Relaxed structures from a DFT study of an adlayer of OH on Al-terminated γ-TiAl(110)

They can include metastable forms and reference structures, such as a clean host or a free molecule. Learned potentials proposed many of the starting structures, and made any amorphous part.

A slab (Al48H24O24Ti36), relaxed in rev-vdW-DF2 with the first 48 atoms held:
132
Lattice="12.1905 0 0 -4.0635 11.2331 0 0 0 25" pbc="T T F"
Al 0 1.404 6
Al 4.064 1.404 6
Al 8.127 1.404 6
Al 0 4.212 6
Al 4.064 4.212 6
Al 8.127 4.212 6
Al 0 7.021 6
Al 4.064 7.021 6
Al 8.127 7.021 6
Al 0 9.829 6
Al 4.064 9.829 6
Al 8.127 9.829 6
Ti 2.032 0 7.404
Ti 6.095 0 7.404
Ti 10.159 0 7.404
Ti 2.032 2.808 7.404
Ti 6.095 2.808 7.404
Ti 10.159 2.808 7.404
Ti -2.032 5.617 7.404
Ti 2.032 5.617 7.404
Ti 6.095 5.617 7.404
Ti -2.032 8.425 7.404
Ti 2.032 8.425 7.404
Ti 6.095 8.425 7.404
Al 0 1.404 8.808
Al 4.064 1.404 8.808
Al 8.127 1.404 8.808
Al 0 4.212 8.808
Al 4.064 4.212 8.808
Al 8.127 4.212 8.808
Al 0 7.021 8.808
Al 4.064 7.021 8.808
Al 8.127 7.021 8.808
Al 0 9.829 8.808
Al 4.064 9.829 8.808
Al 8.127 9.829 8.808
Ti 2.032 0 10.212
Ti 6.095 0 10.212
Ti 10.159 0 10.212
Ti 2.032 2.808 10.212
Ti 6.095 2.808 10.212
Ti 10.159 2.808 10.212
Ti -2.032 5.617 10.212
Ti 2.032 5.617 10.212
Ti 6.095 5.617 10.212
Ti -2.032 8.425 10.212
Ti 2.032 8.425 10.212
Ti 6.095 8.425 10.212
Al 0.015 1.421 11.572
Al 4.029 1.417 11.633
Al 8.143 1.376 11.645
Al 4.062 4.228 11.602
Al 8.119 4.196 11.63
Al 8.127 6.997 11.595
Al -0.035 9.829 11.642
Al 8.149 9.827 11.563
Al -0.011 4.246 11.656
Al -0.024 7.035 11.658
Al 4.085 7.052 11.686
Al 4.079 9.822 11.687
Ti 1.978 0.027 12.931
Ti 6.119 2.772 12.898
Ti 10.228 2.763 12.9
Ti 2.007 2.851 12.922
Ti 10.09 5.669 12.946
Ti -2.083 8.465 12.935
Ti 2.052 5.66 12.957
Ti 6.262 8.382 12.983
Ti 2.016 8.472 12.995
Ti 1.94 11.229 12.951
Ti 6.315 11.181 13.093
Ti 6.073 5.621 13.184
Al 8.408 1.305 14.297
Al 4.268 4.209 14.289
Al 4.37 9.819 14.341
O 2.089 1.468 14.525
O 10.254 4.195 14.48
O 1.742 7.036 14.548
O 5.763 1.398 14.574
Al -0.08 4.141 14.604
O 1.78 4.271 14.603
O -1.939 7.085 14.554
O -1.971 9.897 14.551
O 1.692 9.873 14.625
Al 3.925 1.519 14.72
Al -0.092 7.035 14.661
Al -0.142 9.876 14.723
H 1.448 1.685 15.239
H 9.599 4.312 15.206
Al 7.319 6.785 15.242
Al 4.669 6.764 15.309
H -2.489 7.459 15.288
H -2.586 10.162 15.277
H 6.256 1.176 15.397
Al 6.974 4.14 15.375
H 2.263 6.732 15.38
Al 7.123 9.672 15.368
H 2.221 10.119 15.421
Al 11.067 1.178 15.453
H 2.191 4.45 15.486
O 8.063 2.647 15.561
O 3.726 11.209 15.616
O 4.08 8.53 15.669
O 3.912 3.054 15.759
O -0.066 2.692 15.873
O -0.104 5.562 15.881
O 3.961 0.091 15.961
O 8.309 8.223 16.008
O -0.165 8.435 15.956
O 8.31 5.372 16.139
O -3.913 11.07 16.154
O 3.277 6 16.286
H 8.342 0.094 16.422
H 8.464 2.408 16.429
H 4.694 3.238 16.392
H -0.951 5.594 16.362
H 4.675 8.895 16.395
H 0.632 8.434 16.516
H 3.213 0.096 16.585
O 6.005 6.829 16.682
H 0.105 2.934 16.806
O 6.086 3.846 16.948
O 9.995 1.199 16.974
H 8.367 8.215 16.986
O 6.158 9.52 16.976
H 8.244 5.351 17.116
H -3.846 10.998 17.133
H 3.215 6.251 17.224
H 6.021 7.675 17.189
H 5.782 4.692 17.326
H 5.998 10.405 17.361
H 10.316 1.61 17.795

A slab (Al48H24O24Ti36), relaxed in rev-vdW-DF2 with the first 48 atoms held:
132
Lattice="12.1905 0 0 -4.0635 11.2331 0 0 0 25" pbc="T T F"
Al 0 1.404 6
Al 4.064 1.404 6
Al 8.127 1.404 6
Al 0 4.212 6
Al 4.064 4.212 6
Al 8.127 4.212 6
Al 0 7.021 6
Al 4.064 7.021 6
Al 8.127 7.021 6
Al 0 9.829 6
Al 4.064 9.829 6
Al 8.127 9.829 6
Ti 2.032 0 7.404
Ti 6.095 0 7.404
Ti 10.159 0 7.404
Ti 2.032 2.808 7.404
Ti 6.095 2.808 7.404
Ti 10.159 2.808 7.404
Ti -2.032 5.617 7.404
Ti 2.032 5.617 7.404
Ti 6.095 5.617 7.404
Ti -2.032 8.425 7.404
Ti 2.032 8.425 7.404
Ti 6.095 8.425 7.404
Al 0 1.404 8.808
Al 4.064 1.404 8.808
Al 8.127 1.404 8.808
Al 0 4.212 8.808
Al 4.064 4.212 8.808
Al 8.127 4.212 8.808
Al 0 7.021 8.808
Al 4.064 7.021 8.808
Al 8.127 7.021 8.808
Al 0 9.829 8.808
Al 4.064 9.829 8.808
Al 8.127 9.829 8.808
Ti 2.032 0 10.212
Ti 6.095 0 10.212
Ti 10.159 0 10.212
Ti 2.032 2.808 10.212
Ti 6.095 2.808 10.212
Ti 10.159 2.808 10.212
Ti -2.032 5.617 10.212
Ti 2.032 5.617 10.212
Ti 6.095 5.617 10.212
Ti -2.032 8.425 10.212
Ti 2.032 8.425 10.212
Ti 6.095 8.425 10.212
Al 0.033 1.39 11.566
Al 4.032 1.404 11.646
Al 0.048 4.236 11.63
Al 4.047 4.227 11.639
Al 8.098 4.181 11.644
Al -0.004 7.031 11.629
Al 4.092 7.04 11.623
Al 8.099 6.994 11.602
Al 8.129 9.818 11.583
Al 8.121 1.408 11.659
Al -0.019 9.817 11.651
Al 4.073 9.845 11.686
Ti 1.994 2.737 12.944
Ti 10.294 2.792 12.859
Ti 10.1 5.599 12.885
Ti -2.12 8.396 12.921
Ti -2.077 11.187 12.934
Ti 6.033 0.016 12.973
Ti 6.029 2.821 12.992
Ti 2.082 5.712 12.962
Ti 2.048 8.436 12.983
Ti 6.148 8.417 13.006
Ti 10.354 0.032 13.103
Ti 6.088 5.621 13.086
Al 8.418 1.49 14.306
Al 4.388 9.991 14.438
Al 0.083 4.194 14.51
O 10.41 4.199 14.456
O -1.925 6.939 14.506
Al -0.092 7.009 14.487
O -1.915 9.745 14.538
O 2.101 1.328 14.574
O 5.781 1.381 14.62
O 2.122 4.281 14.622
Al 4.147 4.26 14.586
O 2.61 7.071 14.574
O 1.788 9.821 14.615
Al -0.07 9.803 14.676
Al 3.945 1.429 14.759
H 9.716 4.01 15.13
Al 4.497 7.15 15.146
H 1.487 0.908 15.237
Al 7.235 7.086 15.165
H -2.524 9.421 15.249
H 9.751 6.695 15.308
H 6.314 1.037 15.386
Al 11.134 1.411 15.402
Al 7.058 4.299 15.378
H 2.156 6.888 15.423
Al 7.117 9.957 15.365
H 2.288 9.679 15.454
O 8.297 2.93 15.568
H 2.163 4.551 15.57
O 7.837 0.258 15.668
O 0.248 5.649 15.765
O 0.03 2.907 15.888
O 3.934 2.869 15.913
O -0.062 8.334 15.878
O 8.295 8.538 15.939
O 3.921 8.82 15.905
O 3.975 5.556 16.029
O -0.065 11.195 15.963
O 8.256 5.712 16.071
O 0.218 0.15 16.152
H 0.924 2.641 16.171
H 8.768 2.599 16.388
H 8.369 0.381 16.483
H 4.733 3.01 16.494
O 5.959 7.184 16.529
H 0.653 8.326 16.538
H -0.276 5.619 16.59
H 4.566 9.169 16.58
H -0.827 11.16 16.568
H 4.636 5.31 16.716
O 10.068 1.552 16.946
O 6.13 3.994 16.93
H 8.351 8.529 16.919
H 8.154 5.795 17.042
O 6.189 9.847 16.992
H 0.301 0.132 17.132
H 6.006 7.999 17.076
H 6.063 10.729 17.392
H 10.516 2.032 17.665
H 6.604 3.671 17.713

A slab (Al48H24O24Ti36), relaxed in rev-vdW-DF2 with the first 48 atoms held:
132
Lattice="12.1905 0 0 -4.0635 11.2331 0 0 0 25" pbc="T T F"
Al 0 1.404 6
Al 4.064 1.404 6
Al 8.127 1.404 6
Al 0 4.212 6
Al 4.064 4.212 6
Al 8.127 4.212 6
Al 0 7.021 6
Al 4.064 7.021 6
Al 8.127 7.021 6
Al 0 9.829 6
Al 4.064 9.829 6
Al 8.127 9.829 6
Ti 2.032 0 7.404
Ti 6.095 0 7.404
Ti 10.159 0 7.404
Ti 2.032 2.808 7.404
Ti 6.095 2.808 7.404
Ti 10.159 2.808 7.404
Ti -2.032 5.617 7.404
Ti 2.032 5.617 7.404
Ti 6.095 5.617 7.404
Ti -2.032 8.425 7.404
Ti 2.032 8.425 7.404
Ti 6.095 8.425 7.404
Al 0 1.404 8.808
Al 4.064 1.404 8.808
Al 8.127 1.404 8.808
Al 0 4.212 8.808
Al 4.064 4.212 8.808
Al 8.127 4.212 8.808
Al 0 7.021 8.808
Al 4.064 7.021 8.808
Al 8.127 7.021 8.808
Al 0 9.829 8.808
Al 4.064 9.829 8.808
Al 8.127 9.829 8.808
Ti 2.032 0 10.212
Ti 6.095 0 10.212
Ti 10.159 0 10.212
Ti 2.032 2.808 10.212
Ti 6.095 2.808 10.212
Ti 10.159 2.808 10.212
Ti -2.032 5.617 10.212
Ti 2.032 5.617 10.212
Ti 6.095 5.617 10.212
Ti -2.032 8.425 10.212
Ti 2.032 8.425 10.212
Ti 6.095 8.425 10.212
Al 0.014 1.41 11.557
Al 4.033 1.429 11.645
Al 8.139 1.38 11.64
Al 8.125 4.186 11.609
Al -0.025 4.251 11.638
Al 8.134 7.009 11.571
Al -0.032 9.833 11.645
Al 8.15 9.827 11.556
Al 4.067 4.228 11.666
Al -0.033 7.035 11.664
Al 4.088 7.037 11.709
Al 4.076 9.82 11.689
Ti 1.971 0.018 12.923
Ti 1.97 2.842 12.894
Ti 6.13 2.798 12.933
Ti 10.243 2.753 12.865
Ti 2.011 5.647 12.946
Ti -2.088 8.463 12.936
Ti 6.014 0.011 12.953
Ti 10.043 5.669 12.96
Ti 6.264 8.387 12.995
Ti 2.013 8.467 12.996
Ti 6.32 11.181 13.101
Ti 6.183 5.612 13.155
Al 8.419 1.325 14.29
Al 4.367 9.852 14.354
O 2.088 1.464 14.499
O 10.234 4.164 14.458
Al 4.287 4.414 14.452
O -1.971 9.898 14.549
O 5.775 1.428 14.588
Al -0.115 4.131 14.591
O 1.73 4.199 14.559
O 1.744 7.009 14.572
O -1.947 7.09 14.566
O 1.691 9.877 14.617
Al 3.931 1.524 14.666
Al -0.099 7.023 14.672
Al -0.143 9.874 14.715
H 9.546 3.936 15.125
Al 4.81 7.017 15.113
H 1.459 1.629 15.235
H 2.291 6.697 15.341
Al 7.379 6.785 15.281
H -2.472 7.497 15.302
H -2.586 10.147 15.28
H 6.263 1.117 15.389
Al 11.083 1.17 15.445
H 2.174 4.048 15.424
Al 7.009 4.142 15.436
Al 7.111 9.687 15.376
H 2.21 10.035 15.437
O 7.771 0.055 15.641
O 8.229 2.724 15.58
O 3.87 3.047 15.728
O 3.96 8.591 15.724
O 3.959 0.105 15.938
O -0.079 2.698 15.868
O -0.137 5.544 15.878
O 3.641 5.741 15.88
O 8.333 8.261 16.02
O -0.163 8.436 15.954
O -3.902 11.091 16.17
O 8.214 5.404 16.318
H -1.006 5.567 16.322
H 8.336 0.163 16.439
H 8.693 2.416 16.406
H 4.651 3.169 16.381
H 3.196 0.118 16.543
H 0.621 8.432 16.532
H 4.528 8.938 16.47
O 5.993 6.958 16.607
H 0.021 2.966 16.805
H 3.914 5.542 16.797
O 6.026 3.708 16.934
O 10.004 1.258 16.983
H 8.401 8.256 16.997
O 6.141 9.576 16.979
H 6.027 7.8 17.122
H -3.824 11.022 17.149
H 7.954 5.465 17.259
H 6.005 10.463 17.368
H 6.433 3.1 17.572
H 10.386 1.599 17.811

A slab (Al48H25O25Ti36), relaxed in rev-vdW-DF2 with the first 48 atoms held:
134
Lattice="12.1905 0 0 -4.0635 11.2331 0 0 0 25" pbc="T T F"
Al 0 1.404 6
Al 4.064 1.404 6
Al 8.127 1.404 6
Al 0 4.212 6
Al 4.064 4.212 6
Al 8.127 4.212 6
Al 0 7.021 6
Al 4.064 7.021 6
Al 8.127 7.021 6
Al 0 9.829 6
Al 4.064 9.829 6
Al 8.127 9.829 6
Ti 2.032 0 7.404
Ti 6.095 0 7.404
Ti 10.159 0 7.404
Ti 2.032 2.808 7.404
Ti 6.095 2.808 7.404
Ti 10.159 2.808 7.404
Ti -2.032 5.617 7.404
Ti 2.032 5.617 7.404
Ti 6.095 5.617 7.404
Ti -2.032 8.425 7.404
Ti 2.032 8.425 7.404
Ti 6.095 8.425 7.404
Al 0 1.404 8.808
Al 4.064 1.404 8.808
Al 8.127 1.404 8.808
Al 0 4.212 8.808
Al 4.064 4.212 8.808
Al 8.127 4.212 8.808
Al 0 7.021 8.808
Al 4.064 7.021 8.808
Al 8.127 7.021 8.808
Al 0 9.829 8.808
Al 4.064 9.829 8.808
Al 8.127 9.829 8.808
Ti 2.032 0 10.212
Ti 6.095 0 10.212
Ti 10.159 0 10.212
Ti 2.032 2.808 10.212
Ti 6.095 2.808 10.212
Ti 10.159 2.808 10.212
Ti -2.032 5.617 10.212
Ti 2.032 5.617 10.212
Ti 6.095 5.617 10.212
Ti -2.032 8.425 10.212
Ti 2.032 8.425 10.212
Ti 6.095 8.425 10.212
Al 4.022 9.843 11.48
Al -0.009 1.43 11.593
Al 0.021 4.2 11.613
Al 4.061 4.202 11.646
Al 0.062 7.032 11.647
Al 8.11 6.985 11.638
Al 4.061 7.065 11.646
Al 0.004 9.847 11.631
Al 8.098 9.801 11.602
Al 4.071 1.375 11.656
Al 8.172 1.388 11.681
Al 8.118 4.215 11.656
Ti 1.998 2.758 12.929
Ti -1.948 5.587 12.863
Ti -2.074 8.417 12.865
Ti -2.182 11.186 12.922
Ti 6.104 2.812 12.974
Ti 2.052 5.558 12.956
Ti 6.006 5.672 13.004
Ti 2.093 8.55 13.022
Ti 10.376 0.055 13.102
Ti 6.236 8.401 13.108
Ti 2.121 11.204 13.071
Ti 10.164 2.809 13.166
H 4.224 9.848 13.513
O 5.086 9.906 14.124
Al 8.372 4.329 14.412
O -1.763 7 14.427
O 2.172 1.296 14.53
Al 4.011 1.334 14.495
Al 0.098 7.018 14.49
O -1.847 9.761 14.503
Al 0 9.774 14.475
O 6.521 1.435 14.612
O 2.199 4.114 14.57
O 5.956 4.195 14.633
Al 4.062 4.175 14.685
Al 4.173 6.952 14.675
O 2.232 7.12 14.672
Al 8.39 1.682 14.861
O 2.692 9.969 14.917
H 1.584 3.685 15.231
H -2.421 6.904 15.151
H 1.629 1.002 15.308
H -2.342 9.396 15.281
Al 7.472 9.971 15.27
Al 11.264 1.494 15.423
Al -1.045 4.22 15.369
Al 7.173 7.212 15.38
H 6.177 1.45 15.532
H 6.379 3.885 15.481
O 8.304 5.785 15.642
H 2.142 7.521 15.569
H 2.033 10.26 15.582
O 4.214 2.666 15.839
O 0.093 5.689 15.804
O 0.222 8.413 15.795
Al 4.404 9.923 15.788
O 0.267 11.166 15.771
O 7.872 3.179 15.987
H 1.005 5.409 16.011
O 4.022 5.527 15.988
O 0.27 2.982 16.052
O 8.522 8.564 16.108
O 0.324 0.156 16.157
O 4.026 8.193 16.233
O 8.297 0.416 16.298
H 8.848 5.497 16.432
H 3.646 2.624 16.632
H 4.805 5.609 16.572
H -0.285 8.335 16.631
O 6.107 9.822 16.61
H 8.472 3.423 16.722
H -0.151 11.146 16.662
H 9.095 0.732 16.858
H 4.675 7.782 16.857
H 0.364 2.947 17.029
O 10.159 4.452 16.96
O 6.296 7.083 17.035
H 0.189 0.213 17.127
O 10.463 1.519 17.112
H 8.669 8.61 17.078
H 6.233 8.976 17.098
H 10.26 2.431 17.398
H -1.527 4.924 17.645
H 6.76 6.623 17.754

A slab (Al48H25O25Ti36), relaxed in rev-vdW-DF2 with the first 48 atoms held:
134
Lattice="12.1905 0 0 -4.0635 11.2331 0 0 0 25" pbc="T T F"
Al 0 1.404 6
Al 4.064 1.404 6
Al 8.127 1.404 6
Al 0 4.212 6
Al 4.064 4.212 6
Al 8.127 4.212 6
Al 0 7.021 6
Al 4.064 7.021 6
Al 8.127 7.021 6
Al 0 9.829 6
Al 4.064 9.829 6
Al 8.127 9.829 6
Ti 2.032 0 7.404
Ti 6.095 0 7.404
Ti 10.159 0 7.404
Ti 2.032 2.808 7.404
Ti 6.095 2.808 7.404
Ti 10.159 2.808 7.404
Ti -2.032 5.617 7.404
Ti 2.032 5.617 7.404
Ti 6.095 5.617 7.404
Ti -2.032 8.425 7.404
Ti 2.032 8.425 7.404
Ti 6.095 8.425 7.404
Al 0 1.404 8.808
Al 4.064 1.404 8.808
Al 8.127 1.404 8.808
Al 0 4.212 8.808
Al 4.064 4.212 8.808
Al 8.127 4.212 8.808
Al 0 7.021 8.808
Al 4.064 7.021 8.808
Al 8.127 7.021 8.808
Al 0 9.829 8.808
Al 4.064 9.829 8.808
Al 8.127 9.829 8.808
Ti 2.032 0 10.212
Ti 6.095 0 10.212
Ti 10.159 0 10.212
Ti 2.032 2.808 10.212
Ti 6.095 2.808 10.212
Ti 10.159 2.808 10.212
Ti -2.032 5.617 10.212
Ti 2.032 5.617 10.212
Ti 6.095 5.617 10.212
Ti -2.032 8.425 10.212
Ti 2.032 8.425 10.212
Ti 6.095 8.425 10.212
Al 4.021 9.843 11.496
Al -0.012 1.44 11.608
Al 0.008 4.219 11.645
Al 4.079 4.198 11.639
Al 8.117 4.202 11.64
Al 0.042 7.022 11.645
Al 8.107 6.985 11.62
Al 4.078 7.076 11.621
Al 0.007 9.838 11.631
Al 8.103 9.822 11.595
Al 4.08 1.372 11.655
Al 8.172 1.376 11.672
Ti 2.004 2.764 12.921
Ti 10.15 5.581 12.872
Ti -2.106 8.423 12.866
Ti -2.162 11.198 12.917
Ti 6.136 2.762 12.974
Ti 2.08 5.61 12.953
Ti 5.969 5.724 13.004
Ti 2.083 8.498 13.026
Ti 10.365 0.057 13.113
Ti 6.316 8.417 13.135
Ti 2.112 11.182 13.107
Ti 10.123 2.822 13.166
H 4.224 9.815 13.552
O 5.098 9.856 14.147
O -1.79 6.998 14.43
Al 0.045 7.047 14.444
O 2.223 1.318 14.524
Al 4.058 1.308 14.491
Al 8.283 4.286 14.528
O -1.784 9.767 14.489
Al 0.067 9.791 14.512
O 6.613 1.418 14.632
O 2.237 4.138 14.592
Al 4.103 4.177 14.566
O 6.319 4.239 14.575
O 2.454 7.124 14.668
Al 4.327 6.924 14.805
Al 8.451 1.643 14.949
O 2.736 9.939 15.041
H 1.645 3.612 15.212
H -2.4 6.963 15.197
H 1.677 1.01 15.297
Al -1.019 4.235 15.33
H -2.271 9.425 15.284
Al 7.541 9.986 15.253
Al 11.307 1.497 15.405
H 6.203 1.514 15.519
H 6.253 4.059 15.541
Al 7.26 7.264 15.452
H 2.149 7.582 15.486
H 1.102 5.328 15.629
O 4.368 2.693 15.744
O 0.186 5.671 15.687
O 8.305 5.777 15.704
H 2.097 10.297 15.691
O 0.267 8.382 15.79
Al 4.463 9.885 15.839
O 0.263 11.176 15.833
O 0.309 2.983 15.984
O 4.287 5.421 15.997
O 0.399 0.176 16.12
O 8.009 3.115 16.094
O 8.629 8.593 16.105
O 4.202 8.136 16.318
O 8.36 0.376 16.37
H 8.899 5.521 16.466
O 6.206 9.863 16.608
H 4.017 2.683 16.66
H -0.142 8.3 16.679
H -0.207 11.165 16.701
H 8.673 3.346 16.775
H 3.666 5.425 16.752
H 9.156 0.686 16.92
O 10.268 4.511 16.945
H 4.974 7.783 16.863
H 0.431 2.957 16.958
H 0.266 0.238 17.09
O 10.559 1.522 17.119
H 8.711 8.61 17.083
O 6.517 7.276 17.162
H 6.367 9.106 17.215
H 10.382 2.428 17.434
H -1.381 4.972 17.61
H 6.486 6.419 17.616

A slab (Al48H25O25Ti36), relaxed in rev-vdW-DF2 with the first 48 atoms held:
134
Lattice="12.1905 0 0 -4.0635 11.2331 0 0 0 25" pbc="T T F"
Al 0 1.404 6
Al 4.064 1.404 6
Al 8.127 1.404 6
Al 0 4.212 6
Al 4.064 4.212 6
Al 8.127 4.212 6
Al 0 7.021 6
Al 4.064 7.021 6
Al 8.127 7.021 6
Al 0 9.829 6
Al 4.064 9.829 6
Al 8.127 9.829 6
Ti 2.032 0 7.404
Ti 6.095 0 7.404
Ti 10.159 0 7.404
Ti 2.032 2.808 7.404
Ti 6.095 2.808 7.404
Ti 10.159 2.808 7.404
Ti -2.032 5.617 7.404
Ti 2.032 5.617 7.404
Ti 6.095 5.617 7.404
Ti -2.032 8.425 7.404
Ti 2.032 8.425 7.404
Ti 6.095 8.425 7.404
Al 0 1.404 8.808
Al 4.064 1.404 8.808
Al 8.127 1.404 8.808
Al 0 4.212 8.808
Al 4.064 4.212 8.808
Al 8.127 4.212 8.808
Al 0 7.021 8.808
Al 4.064 7.021 8.808
Al 8.127 7.021 8.808
Al 0 9.829 8.808
Al 4.064 9.829 8.808
Al 8.127 9.829 8.808
Ti 2.032 0 10.212
Ti 6.095 0 10.212
Ti 10.159 0 10.212
Ti 2.032 2.808 10.212
Ti 6.095 2.808 10.212
Ti 10.159 2.808 10.212
Ti -2.032 5.617 10.212
Ti 2.032 5.617 10.212
Ti 6.095 5.617 10.212
Ti -2.032 8.425 10.212
Ti 2.032 8.425 10.212
Ti 6.095 8.425 10.212
Al 4.022 9.841 11.494
Al -0.011 1.442 11.609
Al 0.007 4.219 11.648
Al 4.08 4.198 11.641
Al 8.114 4.202 11.64
Al 0.042 7.019 11.648
Al 8.107 6.986 11.618
Al 4.078 7.074 11.622
Al 0.007 9.836 11.631
Al 8.104 9.822 11.594
Al 4.08 1.369 11.654
Al 8.171 1.374 11.671
Ti 2.009 2.765 12.924
Ti 10.143 5.581 12.877
Ti -2.107 8.421 12.866
Ti -2.163 11.197 12.917
Ti 6.135 2.755 12.973
Ti 2.083 5.604 12.956
Ti 5.975 5.722 13.001
Ti 2.09 8.497 13.027
Ti 10.369 0.057 13.112
Ti 6.313 8.416 13.13
Ti 2.114 11.178 13.102
Ti 10.118 2.819 13.162
H 4.231 9.817 13.549
O 5.103 9.859 14.145
O -1.79 7 14.434
Al 0.048 7.041 14.438
O 2.224 1.316 14.524
Al 4.059 1.308 14.493
Al 8.27 4.283 14.515
O -1.785 9.767 14.488
Al 0.066 9.787 14.504
O 6.607 1.408 14.631
O 2.245 4.135 14.597
Al 4.118 4.171 14.575
O 6.282 4.224 14.582
O 2.449 7.117 14.668
Al 4.325 6.923 14.799
Al 8.447 1.64 14.942
O 2.739 9.931 15.028
H 1.652 3.608 15.213
H -2.385 7.016 15.212
H 1.678 1.01 15.298
Al -1.025 4.232 15.326
H -2.269 9.432 15.286
Al 7.542 9.98 15.25
Al 11.306 1.49 15.404
Al 7.256 7.256 15.442
H 6.203 1.493 15.521
H 6.265 4.028 15.547
H 2.146 7.572 15.488
H 1.098 5.319 15.623
O 0.182 5.665 15.684
O 8.283 5.761 15.699
H 2.095 10.277 15.68
O 4.362 2.685 15.755
O 0.27 8.378 15.783
Al 4.465 9.882 15.835
O 0.268 11.169 15.826
O 0.303 2.977 15.98
O 4.287 5.425 15.998
O 0.399 0.169 16.122
O 7.997 3.109 16.085
O 8.632 8.58 16.102
O 4.201 8.136 16.313
O 8.357 0.372 16.365
H 8.89 5.513 16.452
O 6.207 9.86 16.605
H 3.993 2.673 16.663
H 3.654 5.432 16.742
H -0.14 8.296 16.672
H -0.198 11.155 16.696
H 8.657 3.348 16.767
H 9.154 0.683 16.915
O 10.258 4.505 16.939
H 4.974 7.782 16.855
H 0.419 2.951 16.955
H 0.267 0.229 17.092
O 10.553 1.518 17.116
H 8.706 8.592 17.08
O 6.515 7.274 17.155
H 6.365 9.102 17.212
H 10.373 2.424 17.427
H -1.396 4.966 17.608
H 6.473 6.413 17.6

A slab (Al48H25O25Ti36), relaxed in rev-vdW-DF2 with the first 48 atoms held:
134
Lattice="12.1905 0 0 -4.0635 11.2331 0 0 0 25" pbc="T T F"
Al 0 1.404 6
Al 4.064 1.404 6
Al 8.127 1.404 6
Al 0 4.212 6
Al 4.064 4.212 6
Al 8.127 4.212 6
Al 0 7.021 6
Al 4.064 7.021 6
Al 8.127 7.021 6
Al 0 9.829 6
Al 4.064 9.829 6
Al 8.127 9.829 6
Ti 2.032 0 7.404
Ti 6.095 0 7.404
Ti 10.159 0 7.404
Ti 2.032 2.808 7.404
Ti 6.095 2.808 7.404
Ti 10.159 2.808 7.404
Ti -2.032 5.617 7.404
Ti 2.032 5.617 7.404
Ti 6.095 5.617 7.404
Ti -2.032 8.425 7.404
Ti 2.032 8.425 7.404
Ti 6.095 8.425 7.404
Al 0 1.404 8.808
Al 4.064 1.404 8.808
Al 8.127 1.404 8.808
Al 0 4.212 8.808
Al 4.064 4.212 8.808
Al 8.127 4.212 8.808
Al 0 7.021 8.808
Al 4.064 7.021 8.808
Al 8.127 7.021 8.808
Al 0 9.829 8.808
Al 4.064 9.829 8.808
Al 8.127 9.829 8.808
Ti 2.032 0 10.212
Ti 6.095 0 10.212
Ti 10.159 0 10.212
Ti 2.032 2.808 10.212
Ti 6.095 2.808 10.212
Ti 10.159 2.808 10.212
Ti -2.032 5.617 10.212
Ti 2.032 5.617 10.212
Ti 6.095 5.617 10.212
Ti -2.032 8.425 10.212
Ti 2.032 8.425 10.212
Ti 6.095 8.425 10.212
Al 4.023 9.843 11.478
Al -0.009 1.43 11.592
Al 0.021 4.2 11.612
Al 4.061 4.202 11.646
Al 0.061 7.033 11.647
Al 8.11 6.985 11.637
Al 4.061 7.064 11.645
Al 0.005 9.847 11.632
Al 8.097 9.801 11.602
Al 4.071 1.374 11.657
Al 8.172 1.389 11.68
Al 8.119 4.215 11.656
Ti 1.997 2.759 12.929
Ti -1.947 5.587 12.863
Ti -2.074 8.418 12.866
Ti -2.182 11.186 12.923
Ti 6.106 2.812 12.974
Ti 2.051 5.559 12.956
Ti 6.007 5.67 13.003
Ti 2.097 8.549 13.021
Ti 10.378 0.056 13.103
Ti 6.235 8.401 13.108
Ti 2.125 11.203 13.07
Ti 10.165 2.81 13.165
H 4.227 9.847 13.511
O 5.088 9.907 14.123
Al 8.37 4.329 14.41
O -1.763 7 14.427
O 2.172 1.296 14.531
Al 4.01 1.336 14.493
Al 0.097 7.015 14.487
O -1.846 9.761 14.504
Al 0 9.774 14.47
O 6.522 1.433 14.611
O 2.198 4.114 14.57
O 5.956 4.195 14.633
Al 4.062 4.176 14.685
Al 4.175 6.953 14.675
O 2.235 7.12 14.67
Al 8.392 1.683 14.861
O 2.694 9.968 14.914
H 1.583 3.684 15.229
H -2.42 6.907 15.153
H 1.629 1.002 15.308
H -2.341 9.396 15.283
Al 7.473 9.971 15.271
Al 11.264 1.495 15.424
Al -1.046 4.221 15.367
Al 7.173 7.211 15.381
H 6.179 1.443 15.531
H 6.377 3.884 15.481
O 8.302 5.784 15.641
H 2.141 7.523 15.567
H 2.034 10.256 15.58
O 4.214 2.667 15.838
O 0.093 5.689 15.805
O 0.226 8.413 15.79
Al 4.406 9.923 15.786
O 0.271 11.167 15.765
O 7.874 3.179 15.985
H 1.005 5.408 16.008
O 4.022 5.528 15.988
O 0.269 2.983 16.052
O 8.523 8.564 16.109
O 0.324 0.157 16.159
O 4.027 8.194 16.232
O 8.298 0.416 16.297
H 8.85 5.497 16.429
H 3.643 2.624 16.629
H 4.804 5.609 16.573
H -0.279 8.335 16.626
O 6.108 9.822 16.61
H 8.475 3.425 16.719
H -0.148 11.146 16.657
H 9.096 0.732 16.857
H 4.676 7.783 16.857
H 0.364 2.949 17.029
O 10.158 4.454 16.957
O 6.297 7.082 17.035
H 0.191 0.214 17.128
O 10.463 1.519 17.113
H 8.67 8.609 17.079
H 6.234 8.975 17.097
H 10.259 2.43 17.4
H -1.527 4.927 17.642
H 6.762 6.624 17.755
